Relaxed structures: amorphous Si50La26Zr16B8 oxynitride with 20% N

A learned potential made each cell by melting and quenching, and DFT then relaxed it at 0 K.

A cell of the glass, with its volume free (B3La10N13O50Si19Zr6), relaxed in r2SCAN+rVV10:
101
Lattice="11.0675 0 0 0 11.0675 0 0 0 11.0675" pbc="T T T"
Si 6.624 5.431 0.032
La 3.636 6.286 0.015
Si 0.721 3.853 0.11
O 6.864 3.839 0.154
Zr 7.646 10.263 0.435
O 8.136 6.12 0.466
O 0.946 2.247 0.553
N 10.201 4.188 0.561
Si 9.808 5.846 0.628
O 1.937 4.721 0.738
La 4.259 2.197 0.938
O 3.578 8.529 0.964
Si 10.892 10.025 0.969
O 5.625 5.975 1.226
Zr 8.187 2.955 1.345
N 7.928 0.846 1.837
O 11.012 0.312 1.962
O 7.643 9.098 1.988
Si 0.962 1.569 2.074
O 2.494 1.06 2.227
O 10.423 6.334 2.182
O 10.626 8.932 2.169
O 6.191 2.654 2.265
O 5.026 0.426 2.417
O 2.909 6.723 2.51
Si 3.457 8.23 2.597
Si 6.492 1.117 2.712
O 8.255 4.56 2.673
O 3.45 3.642 2.818
La 7.152 6.932 2.812
La 1.452 4.993 3.169
Si 10.551 7.668 3.175
O 4.987 8.243 3.243
O 0.63 2.605 3.255
O 2.721 9.465 3.298
La 8.836 10.29 3.792
Zr 3.356 0.239 3.91
B 8.475 4.472 4.045
O 9.156 7.79 3.969
O 6.95 0.81 4.22
Si 4.157 3.534 4.251
O 5.591 4.245 4.312
N 0.722 7.56 4.376
O 9.275 3.499 4.528
O 4.254 2.021 4.832
Si 5.356 8.828 4.767
O 10.921 9.849 4.803
N 7.748 5.482 4.862
O 6.945 8.688 4.88
O 4.817 10.35 5.008
B 0.793 8.93 5.068
O 3.264 4.555 5.257
O 2.042 0.361 5.469
O 0.617 4.837 5.528
Si 6.494 4.634 5.597
La 10.925 2.549 5.706
O 4.517 7.906 5.771
O 8.504 0.076 6.107
La 6.235 0.927 6.245
O 7.157 3.246 6.228
Zr 1.04 6.614 6.228
N 1.743 9.059 6.242
La 8.487 7.238 6.338
B 2.116 10.458 6.449
Si 3.719 5.093 6.76
N 5.398 5.216 6.832
O 2.918 6.478 7.199
O 10.638 7.134 7.334
Zr 3.692 8.636 7.426
Si 8.846 10.604 7.589
O 2.924 10.652 7.595
O 1.21 2.085 7.693
O 9.444 2.925 7.671
Si 8 3.662 7.657
O 3.101 4.047 7.824
N 7.86 5.317 7.896
O 6.204 7.484 7.926
N 8.288 9.079 8.003
N 5.4 9.951 7.96
O 10.418 10.767 7.974
Si 6.279 5.839 8.231
O 8.011 0.594 8.566
Si 2.214 2.949 8.591
O 6.875 2.854 8.592
Si 6.676 8.947 8.59
Zr 4.4 0.286 9.204
La 10.642 8.57 9.293
La 10.541 1.451 9.434
O 3.31 2.094 9.448
O 3.043 8.371 9.544
Si 7.276 1.665 9.609
O 1.109 3.709 9.581
N 5.623 5.694 9.763
O 6.653 8.987 10.205
N 5.978 0.941 10.358
O 8.577 2.056 10.515
O 10.563 6.772 10.641
O 3.523 10.756 10.81
Si 2.715 9.351 10.868
N 9.602 10.207 10.948
N 1.107 9.603 11.051

A cell of the glass, with its volume free (B3La9N12O50Si19Zr6), relaxed in r2SCAN+rVV10:
99
Lattice="10.9117 0 0 0 10.9117 0 0 0 10.9117" pbc="T T T"
O 8.823 10.778 0.222
O 5.912 10.45 0.502
La 6.196 6.377 0.638
Si 2.775 0.32 1.314
O 7.592 2.008 1.444
O 10.376 6.301 1.374
O 1.182 10.761 1.462
Si 8.476 0.622 1.605
La 3.186 4.016 1.76
O 3.184 6.631 1.787
O 2.818 1.782 1.939
La 9.798 4.058 1.888
La 1.116 7.886 1.959
O 9.917 1.303 2.113
O 3.58 10.106 2.16
N 5.526 3.742 2.426
O 1.1 4.758 2.538
O 5.268 7.948 2.54
Zr 5.832 9.939 2.465
Si 6.346 2.284 2.555
O 7.796 10.463 2.583
Si 0.28 0.469 2.711
O 5.359 1.032 2.726
O 6.964 5.903 2.698
Si 3.949 7.172 3.138
O 10.646 9.989 3.385
Si 5.904 4.992 3.527
O 1.055 1.265 3.864
O 7.318 2.304 3.907
N 4.321 5.688 3.984
O 2.929 8.113 3.996
Si 0.759 5.089 4.107
N 10.312 4.05 4.316
La 3.217 0.032 4.416
N 0.542 6.724 4.524
O 5.535 10.071 4.528
O 2.069 4.383 4.896
N 6.522 4.602 5.059
Si 10.485 9.979 5.062
Si 6.985 3.031 5.308
O 9.554 8.656 5.256
Si 3.485 5.121 5.421
O 5.814 7.605 5.458
O 1.157 9.866 5.541
O 9.827 0.373 5.745
Si 9.448 4.432 5.712
Si 10.212 7.181 5.657
N 8.927 6.061 5.801
Si 5.417 9.119 5.832
La 0.726 2.31 6.043
O 8.419 3.117 6.104
Zr 2.034 7.964 6.102
O 5.966 2.043 6.17
N 3.125 1.436 6.333
Zr 6.948 6.226 6.318
O 3.853 9.354 6.28
N 4.187 4.096 6.536
O 3.061 6.264 6.509
Si 4.406 2.446 6.722
O 10.468 4.168 6.95
N 0.179 7.552 7.048
O 6.4 9.565 7.044
La 8.014 0.54 7.389
O 7.326 4.873 7.893
O 2.292 8.564 8.076
La 2.881 10.719 8.234
O 1.643 3.652 8.278
O 10.065 1.522 8.383
O 4.574 2.472 8.385
N 6.147 6.848 8.368
Zr 3.457 4.692 8.532
B 6.322 5.456 8.677
O 0.283 10.299 8.787
B 0.12 0.728 8.936
O 7.294 2.364 8.914
La 9.295 3.974 8.911
O 8.077 9.69 8.948
Zr 0.485 8.112 8.958
Zr 6.085 8.769 9.05
O 5.191 10.787 8.978
Si 5.848 2.904 9.398
O 1.259 1.392 9.499
O 10.643 6.139 9.524
O 3.105 6.328 9.536
N 5.551 4.597 9.581
Si 1.396 3.035 9.783
B 3.183 7.58 10.12
O 4.411 8.213 10.197
O 2.805 3.562 10.401
Si 5.029 0.464 10.491
Si 8.578 9.302 10.463
O 1.987 8.103 10.622
N 9.892 8.3 10.637
O 3.394 0.285 10.711
O 5.378 2.036 10.706
O 0.077 3.427 10.66
O 8.439 5.574 10.816
Si 9.747 6.605 10.811
O 7.241 8.366 10.843

A cell of the glass, with its volume free (B3La10N13O50Si19Zr6), relaxed in r2SCAN+rVV10:
101
Lattice="11.0517 0 0 0 11.0517 0 0 0 11.0517" pbc="T T T"
O 9.453 2.682 0.159
O 10.145 7.445 0.214
N 2.518 6.005 0.484
O 7.464 9.877 0.538
O 4.368 10.657 0.519
O 1.631 9.318 0.724
Si 3.36 2.92 0.76
N 10.89 4.932 0.759
O 7.213 7.107 0.896
Si 6.539 8.612 0.895
La 9.819 9.764 0.861
O 0.34 0.548 1.039
O 3.122 1.444 1.397
Si 9.921 3.649 1.391
B 4.127 0.45 1.483
Zr 6.844 5.064 1.537
Si 3.257 5.596 1.896
O 3.498 3.971 1.984
N 8.671 4.624 2.018
O 4.762 6.302 1.985
B 1.603 8.943 2.014
N 5.775 8.786 2.427
Si 0.432 1.129 2.523
N 10.739 2.715 2.624
O 6.099 3.544 2.628
La 9.919 6.657 2.607
O 4.886 0.44 2.65
O 0.42 8.816 2.692
O 2.759 8.646 2.785
O 8.906 8.801 2.954
Si 5.519 7.267 3.122
O 2.474 6.075 3.268
Si 5.746 10.248 3.337
O 10.193 0.438 3.402
O 1.637 0.686 3.522
O 8.169 2.132 3.595
O 6.718 6.265 3.562
O 7.272 10.678 3.688
Si 9.734 2.005 3.882
Si 6.811 2.953 3.934
Si 2.858 7.504 3.974
Si 8.273 9.492 4.267
O 4.469 7.406 4.369
O 4.962 10.132 4.744
La 3.597 1.241 4.767
O 5.811 2.02 4.817
O 10.351 7.189 4.802
La 0.501 9.7 4.941
O 7.322 4.021 5.082
O 7.241 8.474 5.054
O 10.301 2.34 5.332
O 2.136 7.804 5.352
O 9.24 10.042 5.467
Zr 6.565 5.808 5.737
N 4.725 5.111 6.162
Si 10.179 6.956 6.366
Zr 6.012 9.344 6.438
O 2.444 10.958 6.382
O 3.055 2.802 6.469
O 8.743 6.161 6.679
La 6.88 2.389 6.948
O 5.898 7.364 6.945
La 0.534 3.197 6.974
O 0.108 5.776 6.981
Zr 3.726 6.936 7.034
O 4.073 9.012 7.056
O 5.138 0.197 7.195
Si 3.779 4.097 7.161
N 10.464 8.388 7.222
O 8.63 0.925 7.461
Si 3.584 10.544 7.488
N 2.515 5.12 7.603
O 7.016 4.877 7.715
O 9.253 3.582 7.835
Zr 9.232 10.14 7.91
Si 8.629 5.067 8.01
B 0.545 8.614 8.124
O 7.321 9.447 8.092
Si 1.272 6.076 8.161
N 1.687 7.722 8.261
O 4.771 3.51 8.396
O 0.111 1.889 8.758
O 0.334 9.814 8.816
O 4.298 6.785 8.911
N 3.387 10.606 9.128
La 6.547 6.836 9.317
Zr 9.132 1.95 9.399
N 6.915 2.204 9.415
N 8.875 5.834 9.464
N 0.59 5.48 9.575
Si 5.702 3.326 9.779
La 5.846 10.98 9.816
O 9.224 11.001 9.804
La 1.511 0.548 10.046
La 3.145 8.261 10.331
Si 10.213 6.003 10.463
O 6.15 4.682 10.601
O 5.54 8.525 10.638
O 4.616 2.632 10.834
O 2.029 3.343 10.939
Si 1.371 4.913 10.987

A cell of the glass, with its volume free (B3La9N12O48Si18Zr6), relaxed in r2SCAN+rVV10:
96
Lattice="10.9651 0 0 0 10.9651 0 0 0 10.9651" pbc="T T T"
Si 9.355 1.158 0.155
Si 6.609 8.052 0.173
O 3.917 1.872 0.41
N 10.408 10.825 0.439
Si 8.825 6.173 0.451
N 9.914 7.435 0.456
O 3.947 5.473 0.891
Si 0.445 7.927 0.862
O 3.495 10.244 1.004
O 6.156 3.08 1.146
O 1.697 6.918 1.228
O 9.091 2.086 1.44
Si 4.328 0.609 1.466
La 4.141 7.716 1.83
O 6.507 7.917 1.785
O 1.601 4.248 1.871
O 5.811 0.446 1.963
O 1.388 0.538 2.025
O 8.43 5.657 1.952
La 10.237 3.976 2.107
O 0.543 9.055 2.105
Si 10.875 10.639 2.081
Si 1.59 5.762 2.445
La 4.104 3.833 2.541
O 3.498 1.263 2.796
La 7.353 1.953 3.006
B 2.31 0.601 3.059
O 0.118 6.104 3.063
N 10.079 0.208 3.415
N 2.842 5.978 3.53
La 7.545 6.889 3.706
O 8.727 8.859 3.842
O 6.168 3.867 3.892
O 5.224 7.009 3.87
O 9.282 3.253 4.131
O 2.117 10.951 4.236
Si 9.124 10.295 4.429
La 0.128 7.801 4.695
O 3.639 8.917 4.742
O 1.235 3.773 4.78
O 7.953 0.392 4.938
Si 4.744 7.776 5.203
O 4.06 3.76 5.264
Si 5.669 3.561 5.446
Zr 2.613 5.222 5.365
Zr 10.667 2.862 5.492
O 9.244 6.746 5.538
Si 2.786 10.122 5.495
O 6.047 1.923 5.558
O 6.152 8.535 5.625
O 9.845 9.85 5.883
O 1.351 6.487 6.213
O 0.324 1.061 6.343
Si 7.253 1.069 6.28
O 4.131 6.757 6.32
N 1.467 9.432 6.308
O 3.731 0.017 6.468
N 6.34 4.392 6.731
Si 0.176 10.429 6.691
O 8.272 2.339 6.821
Si 6.686 9.076 7.122
Si 9.025 6.808 7.151
N 6.792 10.79 7.309
O 10.941 3.416 7.4
Si 7.748 3.871 7.471
O 8.715 5.216 7.535
N 7.771 7.881 7.661
O 10.354 7.374 7.95
O 5.284 8.846 8.003
La 1.848 7.676 8.157
O 10.804 10.577 8.296
Zr 4.605 10.783 8.278
La 5.723 6.38 8.397
Zr 0.181 1.782 8.457
O 4.308 1.986 8.869
O 2.996 9.907 9.147
N 7.646 3.509 9.159
O 3.333 6.185 9.202
La 9.373 8.931 9.548
N 1.752 1.368 9.697
O 5.165 4.436 9.807
O 9.875 2.065 9.888
Si 3.106 2.286 9.937
B 8.636 4.055 9.915
O 5.675 0.327 10.097
O 2.673 3.827 10.139
Zr 6.069 2.566 10.27
Si 3.733 5.064 10.299
O 1.017 8.659 10.436
O 7.551 6.792 10.532
B 6.898 10.76 10.486
O 7.791 0.885 10.611
O 5.125 7.693 10.611
N 7.316 9.458 10.603
N 9.422 4.744 10.707
Zr 1.841 10.53 10.683

A cell of the glass, with its volume free (B3La11N12O51Si18Zr6), relaxed in r2SCAN+rVV10:
101
Lattice="11.129 0 0 0 11.129 0 0 0 11.129" pbc="T T T"
O 5.811 3.579 0.123
La 8.12 5.973 0.222
O 0.129 7.829 0.167
La 1.118 10.62 0.307
Si 4.089 3.63 0.395
Si 7.78 9.007 0.476
La 4.956 0.099 0.601
O 6.208 9.198 0.822
O 10.68 1.141 1.066
O 6.904 1.423 1.399
O 8.667 8.109 1.489
O 8.246 3.804 1.673
O 6.115 6.004 1.686
O 4.264 3.573 2.023
O 9.785 5.893 2.061
Zr 10.809 7.748 2.118
Zr 6.314 2.986 2.287
O 10.842 3.4 2.347
O 0.239 9.647 2.303
Si 9.572 4.375 2.445
O 2.861 10.774 2.36
Si 10.78 1.765 2.525
O 1.469 6.797 2.505
O 4.809 1.298 3.136
Si 5.631 6.301 3.191
O 9.434 1.267 3.317
O 0.943 1.44 3.405
N 4.139 7.187 3.384
Si 3.864 11.104 3.577
Si 2.513 6.675 3.732
La 2.759 2.976 3.79
O 6.498 7.578 3.915
O 9.212 4.467 4.039
N 5.056 10.021 3.98
O 7.153 2.714 4.156
O 5.905 5.023 4.161
O 10.464 7.875 4.34
Si 5.062 8.41 4.321
La 0.996 10.364 4.367
O 2.481 5.235 4.514
Si 9.083 0.799 4.841
O 1.889 7.731 4.859
O 7.633 0.179 5.03
Si 8.337 3.47 4.958
N 3.133 0.524 5.085
Zr 5.743 0.845 5.233
O 4.706 2.721 5.28
La 8.441 6.719 5.272
O 10.168 10.967 5.477
Si 0.402 7.691 5.601
O 9.242 2.278 5.65
O 4.842 8.087 5.889
O 2.278 2.942 6.094
Zr 5.796 4.058 6.132
N 7.888 4.462 6.228
N 10.939 6.342 6.431
Si 2.643 1.384 6.5
O 0.529 9.044 6.461
O 5.446 10.854 6.829
O 6.706 2.197 6.876
O 4.722 5.591 6.904
La 2.101 5.075 7.045
Si 4.528 7.205 7.218
O 7.59 7.235 7.214
N 1.302 0.743 7.316
O 2.914 7.266 7.464
Zr 8.821 3.201 7.724
B 10.635 6.161 7.773
O 3.742 1.388 7.852
O 10.841 3.053 7.899
La 10.396 10.498 7.858
Zr 6.808 0.474 8.101
O 9.611 5.286 8.308
La 3.085 9.682 8.283
N 7.841 9.715 8.257
O 8.77 1.245 8.396
Si 0.805 1.965 8.445
Si 6.984 8.153 8.401
N 5.272 8.031 8.513
O 4.888 3.512 8.729
O 2.079 3.057 8.781
N 0.268 6.356 9.021
Si 3.606 2.446 9.131
O 0.754 9.194 9.233
O 7.596 3.493 9.364
B 10.414 5.365 9.539
O 0.184 1.055 9.642
B 8.203 9.479 9.635
Si 6.113 4.071 9.707
O 6.232 5.66 9.797
O 6.225 0.785 9.889
Si 0.963 7.696 9.912
N 7.752 8.076 10.021
O 2.545 7.643 10.157
O 3.256 10.37 10.368
O 10.069 4.768 10.64
N 3.61 2.182 10.789
N 8.632 10.262 10.757
La 8.667 1.527 10.924
La 4.607 7.124 10.912
O 3.596 5.045 10.998

A cell of the glass, with its volume free (B3La10N13O50Si19Zr6), relaxed in r2SCAN+rVV10:
101
Lattice="11.0859 0 0 0 11.0859 0 0 0 11.0859" pbc="T T T"
O 5.385 6.749 0.002
Si 7.499 10.326 0.024
Zr 0.938 6.955 0.148
O 5.994 9.58 0.29
Si 10.253 9.504 0.411
O 10.697 2.953 0.636
O 2.157 8.694 0.611
O 8.675 9.425 0.792
Si 4.051 2.879 0.896
O 2.803 3.987 0.861
N 7.104 0.405 1.268
O 5.387 3.637 1.325
O 7.834 5.681 1.272
Zr 0.298 1.279 1.421
Zr 5.943 5.54 1.618
La 9.772 4.779 1.819
Si 5.938 10.257 1.838
O 11.041 9.138 1.859
O 3.712 1.726 2.005
Si 1.617 9.452 1.959
N 1.957 0 2.063
B 3.341 0.344 2.085
Si 2.636 5.069 2.147
N 1.158 5.908 2.063
O 3.838 6.143 2.119
O 9.678 0.541 2.351
Si 8.159 1.09 2.426
N 4.404 10.536 2.381
O 8.213 2.749 2.541
O 6.581 9.174 2.883
O 0.659 2.537 3.217
O 2.091 8.529 3.196
O 10.04 6.875 3.446
O 2.796 4.075 3.485
O 5.981 6.162 3.516
La 4.53 8.1 3.717
La 8.878 9.215 3.742
O 7.504 0.518 3.837
Zr 1.002 7.02 4.026
Si 8.019 3.297 4.121
Si 1.579 3.298 4.274
N 8.562 4.84 4.321
La 5.059 1.149 4.509
O 6.442 3.296 4.48
Si 9.183 6.315 4.751
O 8.841 2.231 4.997
O 0.903 4.655 5.013
O 8.037 7.396 5.042
O 3.801 9.876 5.093
Zr 6.432 5.406 5.323
O 2.617 7.089 5.28
N 0.269 8.608 5.385
Si 8.216 0.853 5.608
O 2.106 2.414 5.581
O 9.207 10.65 5.572
O 4.794 4.6 6.022
O 5.429 7.283 5.962
O 6.668 0.659 6.107
N 10.354 6.356 6.064
Zr 2.343 9.168 6.158
B 0.007 7.655 6.418
Si 0.096 4.9 6.458
O 4.116 1.138 6.606
O 10.303 3.57 6.657
O 1.648 0.045 6.83
Si 2.551 1.412 6.833
La 3.413 5.771 7.101
O 8.762 1.353 7.249
O 7.513 5.256 7.171
Si 5.202 8.113 7.325
N 3.612 8.51 7.644
N 0.641 7.791 7.721
O 6.298 9.262 7.72
La 10.459 10.587 7.693
Si 9.654 2.6 7.793
N 0.998 5.253 7.842
O 9.004 8.833 7.81
O 6.246 3.03 8.226
La 5.885 0.853 8.292
O 2.526 2.083 8.37
Si 7.28 4.206 8.391
B 1.204 6.64 8.411
O 5.317 6.903 8.536
O 10.836 1.901 8.61
O 8.808 3.635 8.747
Si 7.668 9.121 8.686
La 9.446 6.614 8.799
N 7.75 10.616 9.491
O 3.664 10.988 9.509
N 2.059 6.665 9.6
N 7.575 7.75 9.637
O 6.969 5.136 9.703
Si 2.971 1.31 9.814
Si 6.369 6.646 9.806
La 0.842 3.642 9.908
La 3.807 8.616 10.061
O 4.175 2.26 10.464
O 10.599 8.284 10.489
O 10.613 5.578 10.669
O 1.736 1.559 10.803
O 10.767 10.932 11.015
